Relaxed structures from a DFT study of an adlayer of CuCp on Al-terminated θ-CuAl2(001)

They can include metastable forms and reference structures, such as a clean host or a free molecule. Learned potentials proposed many of the starting structures, and made any amorphous part.

A slab (Al80C50Cu40H50), relaxed in rev-vdW-DF2 with the first 60 atoms held:
220
Lattice="13.5152 0 0 0 13.5152 0 0 0 27.5" pbc="T T F"
Al 2.275 0.068 6
Al 5.474 0.428 6
Al 13.447 2.275 6
Al 3.131 2.635 6
Al 7.681 2.771 6
Al 10.88 3.131 6
Al 5.338 4.978 6
Al 8.537 5.338 6
Al 13.087 5.474 6
Al 2.771 5.834 6
Al 10.744 7.681 6
Al 0.428 8.041 6
Al 4.978 8.177 6
Al 8.177 8.537 6
Al 2.635 10.384 6
Al 5.834 10.744 6
Al 10.384 10.88 6
Al 0.068 11.24 6
Al 8.041 13.087 6
Al 11.24 13.447 6
Cu 0 0 7.218
Cu 9.461 1.352 7.218
Cu 5.406 2.703 7.218
Cu 1.352 4.055 7.218
Cu 10.812 5.406 7.218
Cu 6.758 6.758 7.218
Cu 2.703 8.109 7.218
Cu 12.164 9.461 7.218
Cu 8.109 10.812 7.218
Cu 4.055 12.164 7.218
Al 3.987 0.924 8.435
Al 7.186 1.284 8.435
Al 11.736 1.419 8.435
Al 1.419 1.779 8.435
Al 9.393 3.627 8.435
Al 12.591 3.987 8.435
Al 3.627 4.122 8.435
Al 6.826 4.482 8.435
Al 1.284 6.33 8.435
Al 4.482 6.69 8.435
Al 9.033 6.826 8.435
Al 12.232 7.186 8.435
Al 6.69 9.033 8.435
Al 9.889 9.393 8.435
Al 0.924 9.529 8.435
Al 4.122 9.889 8.435
Al 12.096 11.736 8.435
Al 1.779 12.096 8.435
Al 6.33 12.232 8.435
Al 9.529 12.591 8.435
Cu 0 0 9.653
Cu 9.461 1.352 9.653
Cu 5.406 2.703 9.653
Cu 1.352 4.055 9.653
Cu 10.812 5.406 9.653
Cu 6.758 6.758 9.653
Cu 2.703 8.109 9.653
Cu 12.164 9.461 9.653
Cu 8.109 10.812 9.653
Cu 4.055 12.164 9.653
Al 5.518 0.45 10.777
Al 13.461 2.279 10.818
Al 3.112 2.602 10.787
Al 10.924 3.153 10.777
Al 5.352 4.981 10.817
Al 8.518 5.305 10.788
Al 2.814 5.856 10.777
Al 10.758 7.685 10.818
Al 0.409 8.008 10.788
Al 8.221 8.559 10.777
Al 2.649 10.387 10.817
Al 5.815 10.711 10.787
Al 0.112 11.262 10.777
Al 8.055 13.091 10.817
Al 11.221 13.414 10.788
Al 2.253 0.083 10.892
Al 7.659 2.787 10.893
Al 13.066 5.49 10.893
Al 4.956 8.193 10.892
Al 10.363 10.896 10.893
Cu 0.021 0.074 12.077
Cu 9.36 1.345 12.111
Cu 5.428 2.776 12.077
Cu 1.251 4.046 12.11
Cu 10.834 5.481 12.077
Cu 6.657 6.75 12.109
Cu 2.725 8.183 12.077
Cu 12.063 9.453 12.111
Cu 8.131 10.886 12.077
Cu 3.954 12.156 12.11
Al 11.713 1.602 12.915
Al 3.606 4.305 12.913
Al 9.012 7.009 12.913
Al 0.902 9.711 12.914
Al 6.309 12.415 12.913
Al 3.972 1.046 12.961
Al 9.381 3.75 12.962
Al 1.271 6.452 12.962
Al 6.676 9.155 12.96
Al 12.085 11.858 12.962
Al 7.083 1.561 13.52
Al 0.769 1.982 13.54
Al 12.489 4.262 13.516
Al 6.178 4.686 13.536
Al 4.38 6.966 13.517
Al 11.583 7.388 13.539
Al 9.786 9.669 13.517
Al 3.474 10.091 13.538
Al 1.677 12.371 13.517
Al 8.881 12.795 13.537
Cu 1.67 4.272 14.449
Cu 7.075 6.975 14.45
Cu 4.373 12.381 14.449
Cu 9.774 1.571 14.453
Cu 12.48 9.679 14.451
C 3.442 1.466 14.884
C 8.851 4.171 14.884
C 0.741 6.871 14.885
C 6.146 9.575 14.883
C 11.555 12.279 14.885
C 1.92 1.36 15.074
H 3.851 2.474 15.059
C 7.329 4.069 15.071
H 9.262 5.18 15.059
C 12.734 6.765 15.073
H 1.15 7.88 15.061
C 4.624 9.471 15.073
H 6.556 10.584 15.057
C 10.033 12.175 15.071
H 11.966 13.288 15.061
Cu 12.146 2.232 15.234
Cu 4.041 4.935 15.232
Cu 9.446 7.64 15.233
Cu 1.336 10.341 15.233
Cu 6.745 13.046 15.232
C 7.134 2.561 15.354
C 12.543 5.256 15.352
C 4.432 7.963 15.353
C 9.84 10.666 15.352
C 1.729 13.365 15.353
C 3.977 0.42 15.802
C 9.382 3.127 15.806
C 1.275 5.825 15.804
C 6.68 8.529 15.803
C 12.087 11.233 15.806
H 6.211 2.315 15.899
H 11.622 5.008 15.9
H 3.51 7.715 15.9
H 8.917 10.42 15.899
H 0.808 13.116 15.901
H 1.665 1.925 15.996
C 8.392 2.185 16.049
H 7.073 4.637 15.992
C 0.288 4.879 16.043
H 12.478 7.33 15.996
C 5.691 7.586 16.045
H 4.37 10.037 15.996
C 11.098 10.29 16.046
H 9.776 12.741 15.992
C 2.99 12.989 16.044
H 4.888 0.513 16.407
H 10.293 3.219 16.413
H 2.186 5.918 16.41
H 7.591 8.622 16.408
H 12.998 11.326 16.412
H 8.505 1.372 16.762
H 0.405 4.062 16.752
H 5.807 6.771 16.756
H 11.213 9.474 16.756
H 3.107 12.174 16.754
H 0.102 1.788 17.168
C 12.532 1.939 17.244
H 3.781 2.478 17.24
H 5.522 4.518 17.168
C 4.434 4.652 17.243
H 9.184 5.185 17.242
H 10.926 7.223 17.169
C 9.838 7.358 17.244
H 1.06 7.883 17.244
H 2.813 9.912 17.168
C 1.727 10.052 17.244
H 6.532 10.594 17.234
H 8.236 12.663 17.17
C 7.146 12.777 17.244
H 11.845 13.291 17.25
C 3.581 3.503 17.542
C 8.984 6.21 17.543
C 0.866 8.909 17.545
C 6.311 11.614 17.534
C 11.662 0.803 17.551
C 6.566 0.347 18.025
C 11.993 3.045 18.027
C 3.875 5.747 18.026
C 9.28 8.455 18.026
C 1.177 11.152 18.026
H 6.958 1.358 18.119
H 12.418 4.043 18.115
H 4.284 6.752 18.116
H 9.69 9.459 18.116
H 1.592 12.154 18.116
C 10.646 1.229 18.389
C 2.553 3.911 18.375
C 7.957 6.62 18.377
C 13.358 9.325 18.381
C 5.272 12.004 18.364
C 10.854 2.612 18.685
C 2.739 5.296 18.677
C 8.144 8.004 18.678
C 0.039 10.709 18.68
H 4.481 11.358 18.747
C 5.434 13.39 18.67
H 9.839 0.611 18.785
H 1.753 3.28 18.764
H 7.157 5.989 18.767
H 12.556 8.699 18.773
H 4.769 0.468 19.298
H 10.216 3.23 19.317
H 2.088 5.902 19.307
H 7.494 8.611 19.307
H 12.908 11.32 19.311

A slab (Al80C50Cu40H50), relaxed in rev-vdW-DF2 with the first 60 atoms held:
220
Lattice="13.5152 0 0 0 13.5152 0 0 0 27.5" pbc="T T F"
Al 2.275 0.068 6
Al 5.474 0.428 6
Al 13.447 2.275 6
Al 3.131 2.635 6
Al 7.681 2.771 6
Al 10.88 3.131 6
Al 5.338 4.978 6
Al 8.537 5.338 6
Al 13.087 5.474 6
Al 2.771 5.834 6
Al 10.744 7.681 6
Al 0.428 8.041 6
Al 4.978 8.177 6
Al 8.177 8.537 6
Al 2.635 10.384 6
Al 5.834 10.744 6
Al 10.384 10.88 6
Al 0.068 11.24 6
Al 8.041 13.087 6
Al 11.24 13.447 6
Cu 0 0 7.218
Cu 9.461 1.352 7.218
Cu 5.406 2.703 7.218
Cu 1.352 4.055 7.218
Cu 10.812 5.406 7.218
Cu 6.758 6.758 7.218
Cu 2.703 8.109 7.218
Cu 12.164 9.461 7.218
Cu 8.109 10.812 7.218
Cu 4.055 12.164 7.218
Al 3.987 0.924 8.435
Al 7.186 1.284 8.435
Al 11.736 1.419 8.435
Al 1.419 1.779 8.435
Al 9.393 3.627 8.435
Al 12.591 3.987 8.435
Al 3.627 4.122 8.435
Al 6.826 4.482 8.435
Al 1.284 6.33 8.435
Al 4.482 6.69 8.435
Al 9.033 6.826 8.435
Al 12.232 7.186 8.435
Al 6.69 9.033 8.435
Al 9.889 9.393 8.435
Al 0.924 9.529 8.435
Al 4.122 9.889 8.435
Al 12.096 11.736 8.435
Al 1.779 12.096 8.435
Al 6.33 12.232 8.435
Al 9.529 12.591 8.435
Cu 0 0 9.653
Cu 9.461 1.352 9.653
Cu 5.406 2.703 9.653
Cu 1.352 4.055 9.653
Cu 10.812 5.406 9.653
Cu 6.758 6.758 9.653
Cu 2.703 8.109 9.653
Cu 12.164 9.461 9.653
Cu 8.109 10.812 9.653
Cu 4.055 12.164 9.653
Al 2.302 0.102 10.775
Al 5.468 0.434 10.817
Al 13.411 2.247 10.796
Al 7.701 2.818 10.785
Al 10.869 3.129 10.812
Al 5.298 4.962 10.787
Al 13.106 5.509 10.788
Al 2.755 5.832 10.82
Al 10.705 7.659 10.787
Al 4.995 8.223 10.794
Al 8.166 8.537 10.819
Al 2.599 10.365 10.772
Al 10.41 10.913 10.784
Al 0.06 11.232 10.818
Al 7.998 13.068 10.783
Al 3.156 2.623 10.886
Al 8.55 5.327 10.892
Al 0.451 8.022 10.901
Al 5.859 10.737 10.905
Al 11.275 13.434 10.894
Cu 9.565 1.365 12.102
Cu 5.395 2.65 12.07
Cu 1.436 4.05 12.105
Cu 10.785 5.336 12.066
Cu 6.84 6.774 12.106
Cu 2.682 8.048 12.083
Cu 12.269 9.451 12.122
Cu 8.1 10.755 12.072
Cu 4.17 12.195 12.112
Cu 0.003 13.439 12.077
Al 7.227 1.131 12.915
Al 12.588 3.809 12.916
Al 4.484 6.527 12.919
Al 9.913 9.225 12.92
Al 1.83 11.905 12.912
Al 9.582 12.47 12.944
Al 1.494 1.622 12.965
Al 6.818 4.369 13.008
Al 12.232 7.041 12.993
Al 4.119 9.792 12.988
Al 4.678 0.752 13.538
Al 11.863 1.159 13.507
Al 10.012 3.444 13.533
Al 3.72 3.871 13.488
Al 1.91 6.116 13.524
Al 9.105 6.587 13.452
Al 7.323 8.861 13.523
Al 1.026 9.228 13.539
Al 12.79 11.509 13.526
Al 6.459 11.998 13.508
Cu 9.199 1.129 14.434
Cu 1.024 3.773 14.425
Cu 6.405 6.575 14.446
Cu 11.861 9.209 14.469
Cu 3.773 11.99 14.458
C 2.075 1.2 14.889
C 7.369 3.969 14.945
C 12.763 6.601 14.924
C 4.675 9.438 14.92
C 10.149 12.038 14.856
H 9.747 11.025 15.029
C 11.664 12.161 15.046
H 1.713 0.173 15.057
C 3.585 1.395 15.099
C 8.896 4.111 15.081
H 12.345 5.595 15.107
C 0.774 6.703 15.084
H 4.25 8.44 15.119
C 6.204 9.508 15.072
Cu 6.759 0.577 15.237
H 6.97 2.963 15.156
Cu 12.103 3.224 15.24
Cu 4.047 5.921 15.242
Cu 9.472 8.612 15.234
Cu 1.401 11.241 15.227
C 11.836 0.155 15.331
C 3.672 2.921 15.333
C 9.055 5.634 15.288
C 6.436 11.013 15.345
C 0.973 8.21 15.365
C 1.476 2.212 15.796
C 6.839 5.041 15.832
H 9.983 5.911 15.802
C 12.246 7.651 15.844
C 4.187 10.506 15.848
C 9.609 13.067 15.781
H 12.755 0.403 15.881
H 4.57 3.229 15.882
H 1.904 8.458 15.898
H 7.378 11.237 15.868
C 10.575 0.513 16.041
H 3.88 0.891 16.047
C 2.393 3.224 16.035
H 9.22 3.613 16.023
C 7.813 6.015 16.005
H 1.053 6.137 16
H 6.466 8.937 15.989
H 11.915 11.599 15.97
C 13.24 8.59 16.074
C 5.207 11.426 16.07
H 0.532 2.085 16.32
H 8.665 12.967 16.308
H 5.936 4.97 16.45
H 11.332 7.582 16.447
H 3.293 10.424 16.481
H 2.246 4.037 16.745
H 7.702 6.854 16.688
H 10.5 1.311 16.785
H 13.134 9.398 16.791
H 5.165 12.24 16.799
H 8.141 1.622 16.993
H 13.404 4.222 17.11
H 13.323 11.431 17.131
H 1.328 0.121 17.179
C 7.163 1.152 17.175
C 12.431 3.726 17.226
C 3.653 6.248 17.246
H 2.569 6.405 17.173
H 4.353 8.408 17.24
C 9.109 8.971 17.236
H 8.033 9.178 17.152
H 9.92 11.094 17.227
C 0.899 11.413 17.227
H 5.921 3.037 17.333
H 11.117 5.562 17.309
C 4.53 7.381 17.545
C 1.629 12.644 17.5
C 6.076 2.009 17.643
C 11.263 4.522 17.584
C 10.031 10.064 17.552
C 12.31 2.497 18.004
C 4.184 5.145 18.036
C 9.576 7.847 18.039
C 1.564 10.392 18.022
H 7.79 12.637 18.028
C 7.087 13.469 18.016
H 13.046 1.696 18.067
H 3.75 4.152 18.13
H 9.096 6.875 18.13
H 1.26 9.351 18.121
C 2.695 12.357 18.338
C 10.456 3.78 18.425
C 5.545 6.953 18.384
C 11.005 9.596 18.415
C 5.366 1.344 18.617
C 11.109 2.531 18.692
C 5.327 5.574 18.691
C 10.722 8.226 18.717
C 2.649 10.97 18.666
H 3.431 13.073 18.692
H 9.498 4.093 18.84
H 6.356 7.569 18.773
H 11.835 10.175 18.822
C 5.996 0.072 18.85
H 4.492 1.725 19.145
H 10.723 1.743 19.338
H 5.962 4.956 19.326
H 3.361 10.443 19.302
H 11.315 7.584 19.367
H 5.675 12.844 19.58

A slab (Al80C50Cu40H50), relaxed in rev-vdW-DF2 with the first 60 atoms held:
220
Lattice="13.5152 0 0 0 13.5152 0 0 0 27.5" pbc="T T F"
Al 2.275 0.068 6
Al 5.474 0.428 6
Al 13.447 2.275 6
Al 3.131 2.635 6
Al 7.681 2.771 6
Al 10.88 3.131 6
Al 5.338 4.978 6
Al 8.537 5.338 6
Al 13.087 5.474 6
Al 2.771 5.834 6
Al 10.744 7.681 6
Al 0.428 8.041 6
Al 4.978 8.177 6
Al 8.177 8.537 6
Al 2.635 10.384 6
Al 5.834 10.744 6
Al 10.384 10.88 6
Al 0.068 11.24 6
Al 8.041 13.087 6
Al 11.24 13.447 6
Cu 0 0 7.218
Cu 9.461 1.352 7.218
Cu 5.406 2.703 7.218
Cu 1.352 4.055 7.218
Cu 10.812 5.406 7.218
Cu 6.758 6.758 7.218
Cu 2.703 8.109 7.218
Cu 12.164 9.461 7.218
Cu 8.109 10.812 7.218
Cu 4.055 12.164 7.218
Al 3.987 0.924 8.435
Al 7.186 1.284 8.435
Al 11.736 1.419 8.435
Al 1.419 1.779 8.435
Al 9.393 3.627 8.435
Al 12.591 3.987 8.435
Al 3.627 4.122 8.435
Al 6.826 4.482 8.435
Al 1.284 6.33 8.435
Al 4.482 6.69 8.435
Al 9.033 6.826 8.435
Al 12.232 7.186 8.435
Al 6.69 9.033 8.435
Al 9.889 9.393 8.435
Al 0.924 9.529 8.435
Al 4.122 9.889 8.435
Al 12.096 11.736 8.435
Al 1.779 12.096 8.435
Al 6.33 12.232 8.435
Al 9.529 12.591 8.435
Cu 0 0 9.653
Cu 9.461 1.352 9.653
Cu 5.406 2.703 9.653
Cu 1.352 4.055 9.653
Cu 10.812 5.406 9.653
Cu 6.758 6.758 9.653
Cu 2.703 8.109 9.653
Cu 12.164 9.461 9.653
Cu 8.109 10.812 9.653
Cu 4.055 12.164 9.653
Al 2.293 0.098 10.788
Al 5.465 0.432 10.814
Al 13.41 2.246 10.776
Al 7.703 2.821 10.791
Al 10.863 3.123 10.813
Al 5.313 4.966 10.789
Al 13.114 5.504 10.771
Al 2.776 5.835 10.811
Al 10.693 7.657 10.78
Al 5 8.221 10.788
Al 8.163 8.541 10.819
Al 2.597 10.369 10.787
Al 10.408 10.915 10.784
Al 0.055 11.234 10.829
Al 7.999 13.068 10.79
Al 3.158 2.615 10.884
Al 8.555 5.33 10.904
Al 0.464 8.034 10.897
Al 5.853 10.739 10.892
Al 11.264 13.432 10.895
Cu 9.55 1.355 12.11
Cu 5.405 2.663 12.064
Cu 1.449 4.056 12.091
Cu 10.785 5.325 12.07
Cu 6.872 6.777 12.121
Cu 2.695 8.06 12.084
Cu 12.272 9.46 12.125
Cu 8.096 10.753 12.069
Cu 4.143 12.188 12.112
Cu 13.497 13.435 12.085
Al 7.198 1.137 12.916
Al 12.599 3.781 12.89
Al 4.535 6.545 12.928
Al 12.297 7.028 12.911
Al 9.925 9.221 12.917
Al 1.798 11.912 12.935
Al 1.454 1.641 12.968
Al 6.807 4.387 13.038
Al 4.15 9.786 12.984
Al 9.564 12.452 12.972
Al 4.632 0.759 13.5
Al 11.822 1.144 13.491
Al 10.013 3.432 13.544
Al 3.729 3.883 13.457
Al 1.976 6.112 13.484
Al 9.154 6.571 13.508
Al 7.353 8.862 13.534
Al 6.417 12.009 13.465
Al 1.056 9.229 13.604
Al 12.759 11.505 13.564
Cu 9.138 1.111 14.435
Cu 1.022 3.807 14.422
Cu 6.479 6.6 14.48
Cu 11.913 9.135 14.453
Cu 3.715 11.989 14.466
C 12.847 6.521 14.805
C 2.042 1.248 14.887
H 12.448 5.498 14.931
C 4.719 9.388 14.903
C 10.114 12.014 14.902
C 7.363 4.037 14.985
C 0.841 6.648 15.035
H 1.673 0.23 15.072
C 3.56 1.413 15.07
C 8.896 4.094 15.1
H 4.325 8.378 15.101
C 6.241 9.527 15.079
H 9.729 10.996 15.078
C 11.629 12.179 15.086
Cu 6.695 0.613 15.237
H 6.925 3.049 15.205
Cu 12.177 3.139 15.213
Cu 4.093 5.908 15.234
Cu 9.452 8.629 15.223
C 11.756 0.184 15.336
C 3.686 2.935 15.298
C 6.39 11.049 15.297
Cu 1.353 11.322 15.281
C 9.148 5.598 15.355
C 0.994 8.143 15.393
C 1.473 2.284 15.795
H 4.598 3.227 15.834
C 12.277 7.494 15.765
C 4.174 10.443 15.809
H 7.315 11.328 15.814
C 9.547 13.043 15.808
H 12.662 0.479 15.88
C 6.902 5.129 15.898
H 10.1 5.807 15.864
H 1.079 6.044 15.937
C 10.486 0.516 16.045
H 3.863 0.908 16.014
C 2.424 3.274 16
H 9.18 3.534 16.018
H 1.905 8.394 15.957
H 6.535 9.019 16.025
C 5.147 11.415 16.02
H 11.904 11.656 16.024
C 7.935 6.039 16.091
C 13.233 8.433 16.105
H 11.319 7.373 16.26
H 8.596 12.951 16.325
H 0.573 2.169 16.412
H 3.268 10.331 16.417
H 6.005 5.09 16.53
H 2.286 4.097 16.697
H 5.075 12.23 16.746
H 10.361 1.329 16.759
H 7.911 6.862 16.812
H 13.114 9.167 16.895
H 10.864 9.672 16.947
H 0.701 13.411 16.894
H 8.059 1.585 17.044
H 2.526 6.314 17.102
C 7.052 1.169 17.192
C 11.821 3.419 17.23
H 10.736 3.582 17.174
H 12.537 5.574 17.213
C 3.611 6.198 17.22
C 9.899 9.189 17.157
H 8.609 11.037 17.213
C 1.261 12.524 17.175
H 5.911 3.118 17.334
H 4.245 8.38 17.25
H 13.135 11.018 17.256
C 0.688 11.209 17.331
C 12.701 4.548 17.532
C 5.995 2.077 17.627
C 4.429 7.358 17.569
C 8.787 10.034 17.581
C 2.499 12.538 17.865
H 3.172 13.39 17.94
C 12.354 2.312 18.017
C 4.145 5.106 18.024
C 9.852 8.03 18.048
H 7.541 12.62 18.04
C 6.877 13.481 18.006
H 11.919 1.319 18.113
H 3.745 4.097 18.086
H 10.578 7.219 18.098
C 1.596 10.451 18.132
C 0.199 4.12 18.371
H 1.462 9.417 18.448
C 5.417 6.959 18.451
C 2.688 11.274 18.455
C 5.204 1.433 18.553
C 8.085 9.392 18.577
C 13.496 2.739 18.672
C 5.24 5.57 18.735
C 5.752 0.125 18.789
H 1.012 4.733 18.759
H 6.191 7.597 18.866
C 8.752 8.153 18.87
H 3.561 10.964 19.03
H 4.327 1.849 19.05
H 7.19 9.768 19.073
H 0.615 2.119 19.306
H 5.869 4.969 19.391
H 5.354 12.905 19.488
H 8.447 7.432 19.627

A slab (Al80C50Cu40H50), relaxed in rev-vdW-DF2 with the first 60 atoms held:
220
Lattice="13.5152 0 0 0 13.5152 0 0 0 27.5" pbc="T T F"
Al 2.275 0.068 6
Al 5.474 0.428 6
Al 13.447 2.275 6
Al 3.131 2.635 6
Al 7.681 2.771 6
Al 10.88 3.131 6
Al 5.338 4.978 6
Al 8.537 5.338 6
Al 13.087 5.474 6
Al 2.771 5.834 6
Al 10.744 7.681 6
Al 0.428 8.041 6
Al 4.978 8.177 6
Al 8.177 8.537 6
Al 2.635 10.384 6
Al 5.834 10.744 6
Al 10.384 10.88 6
Al 0.068 11.24 6
Al 8.041 13.087 6
Al 11.24 13.447 6
Cu 0 0 7.218
Cu 9.461 1.352 7.218
Cu 5.406 2.703 7.218
Cu 1.352 4.055 7.218
Cu 10.812 5.406 7.218
Cu 6.758 6.758 7.218
Cu 2.703 8.109 7.218
Cu 12.164 9.461 7.218
Cu 8.109 10.812 7.218
Cu 4.055 12.164 7.218
Al 3.987 0.924 8.435
Al 7.186 1.284 8.435
Al 11.736 1.419 8.435
Al 1.419 1.779 8.435
Al 9.393 3.627 8.435
Al 12.591 3.987 8.435
Al 3.627 4.122 8.435
Al 6.826 4.482 8.435
Al 1.284 6.33 8.435
Al 4.482 6.69 8.435
Al 9.033 6.826 8.435
Al 12.232 7.186 8.435
Al 6.69 9.033 8.435
Al 9.889 9.393 8.435
Al 0.924 9.529 8.435
Al 4.122 9.889 8.435
Al 12.096 11.736 8.435
Al 1.779 12.096 8.435
Al 6.33 12.232 8.435
Al 9.529 12.591 8.435
Cu 0 0 9.653
Cu 9.461 1.352 9.653
Cu 5.406 2.703 9.653
Cu 1.352 4.055 9.653
Cu 10.812 5.406 9.653
Cu 6.758 6.758 9.653
Cu 2.703 8.109 9.653
Cu 12.164 9.461 9.653
Cu 8.109 10.812 9.653
Cu 4.055 12.164 9.653
Al 2.298 0.105 10.784
Al 5.463 0.433 10.814
Al 13.412 2.251 10.783
Al 7.703 2.815 10.785
Al 10.867 3.125 10.816
Al 5.301 4.962 10.789
Al 13.107 5.508 10.786
Al 2.764 5.835 10.817
Al 10.699 7.657 10.774
Al 4.999 8.22 10.794
Al 8.161 8.535 10.818
Al 2.6 10.368 10.777
Al 10.41 10.91 10.779
Al 0.063 11.236 10.819
Al 7.994 13.065 10.781
Al 3.153 2.622 10.887
Al 8.556 5.327 10.898
Al 0.456 8.026 10.896
Al 5.857 10.736 10.9
Al 11.273 13.434 10.891
Cu 9.563 1.357 12.107
Cu 5.393 2.648 12.068
Cu 1.444 4.062 12.101
Cu 10.783 5.325 12.078
Cu 6.859 6.767 12.118
Cu 2.693 8.053 12.079
Cu 12.271 9.465 12.112
Cu 8.094 10.741 12.074
Cu 4.166 12.192 12.112
Cu 13.511 13.443 12.08
Al 7.21 1.121 12.91
Al 12.601 3.795 12.908
Al 4.506 6.536 12.926
Al 9.915 9.202 12.908
Al 1.829 11.921 12.92
Al 9.585 12.453 12.931
Al 1.452 1.653 12.978
Al 6.829 4.365 12.997
Al 12.247 7.053 12.952
Al 4.124 9.798 12.989
Al 4.643 0.757 13.531
Al 11.855 1.133 13.528
Al 3.718 3.883 13.47
Al 1.927 6.133 13.512
Al 9.132 6.55 13.516
Al 7.334 8.844 13.54
Al 1.036 9.244 13.532
Al 12.79 11.516 13.532
Al 6.45 11.991 13.507
Al 10.03 3.416 13.553
Cu 9.176 1.088 14.429
Cu 1.012 3.837 14.437
Cu 6.44 6.561 14.463
Cu 11.863 9.215 14.451
Cu 3.768 12.004 14.465
C 10.136 12.001 14.842
C 2.014 1.25 14.902
C 7.361 3.952 14.933
C 12.775 6.617 14.872
C 4.674 9.436 14.919
H 12.363 5.608 15.038
H 9.741 10.982 14.997
H 1.629 0.235 15.093
C 3.535 1.402 15.089
H 6.942 2.95 15.126
C 8.886 4.054 15.094
C 0.782 6.717 15.062
H 4.246 8.439 15.118
C 6.201 9.504 15.076
C 11.646 12.136 15.056
Cu 6.725 0.561 15.226
Cu 12.173 3.151 15.232
Cu 4.061 5.936 15.243
Cu 9.483 8.572 15.228
Cu 1.397 11.262 15.233
C 3.673 2.926 15.309
C 6.434 11.009 15.347
C 11.8 0.13 15.36
C 9.089 5.565 15.357
C 0.977 8.223 15.355
C 1.453 2.299 15.802
H 4.588 3.213 15.843
C 6.843 5.017 15.837
C 12.245 7.654 15.803
C 4.184 10.506 15.844
C 9.57 13.01 15.772
H 12.709 0.388 15.921
H 10.017 5.809 15.895
H 1.902 8.47 15.897
H 7.376 11.23 15.871
H 3.828 0.896 16.037
C 2.414 3.28 16.009
H 9.161 3.501 16.018
H 1.037 6.143 15.978
H 6.46 8.936 15.995
H 11.891 11.566 15.976
C 10.522 0.459 16.057
C 7.837 5.959 16.055
C 13.236 8.591 16.056
C 5.204 11.424 16.07
H 8.616 12.902 16.278
H 0.549 2.192 16.416
H 5.928 4.956 16.439
H 11.333 7.561 16.407
H 3.288 10.424 16.475
H 2.284 4.107 16.705
H 10.396 1.253 16.793
H 7.73 6.785 16.754
H 13.123 9.39 16.782
H 5.162 12.235 16.802
H 8.102 1.601 16.97
H 13.31 11.445 17.131
H 1.306 0.139 17.207
C 7.128 1.128 17.165
C 11.775 3.402 17.247
H 10.684 3.506 17.189
H 12.364 5.593 17.227
C 3.664 6.268 17.244
H 2.582 6.432 17.158
C 9.112 8.874 17.239
H 8.026 9.023 17.168
H 9.806 11.036 17.217
C 0.885 11.427 17.23
H 5.88 3.011 17.321
H 4.382 8.421 17.251
C 12.599 4.576 17.528
C 9.98 10.013 17.538
C 1.616 12.657 17.507
C 6.044 1.987 17.637
C 4.548 7.392 17.553
C 12.374 2.326 18.026
C 4.182 5.157 18.032
C 9.653 7.777 18.034
C 1.552 10.4 18.014
H 7.775 12.626 18.033
C 7.069 13.456 18.021
H 11.994 1.312 18.127
H 3.739 4.166 18.117
H 9.23 6.778 18.129
H 1.247 9.359 18.108
C 0.135 4.2 18.35
C 2.687 12.361 18.338
C 5.554 6.953 18.397
C 10.994 9.598 18.383
C 5.348 1.329 18.626
C 13.505 2.813 18.661
H 0.921 4.856 18.725
C 5.325 5.574 18.695
C 10.789 8.218 18.691
C 2.641 10.973 18.657
H 3.426 13.073 18.694
H 6.368 7.56 18.794
H 11.799 10.222 18.775
C 5.986 0.062 18.865
H 4.478 1.711 19.16
H 0.666 2.228 19.286
H 5.952 4.948 19.329
H 11.427 7.608 19.331
H 3.356 10.44 19.285
H 5.677 12.84 19.606
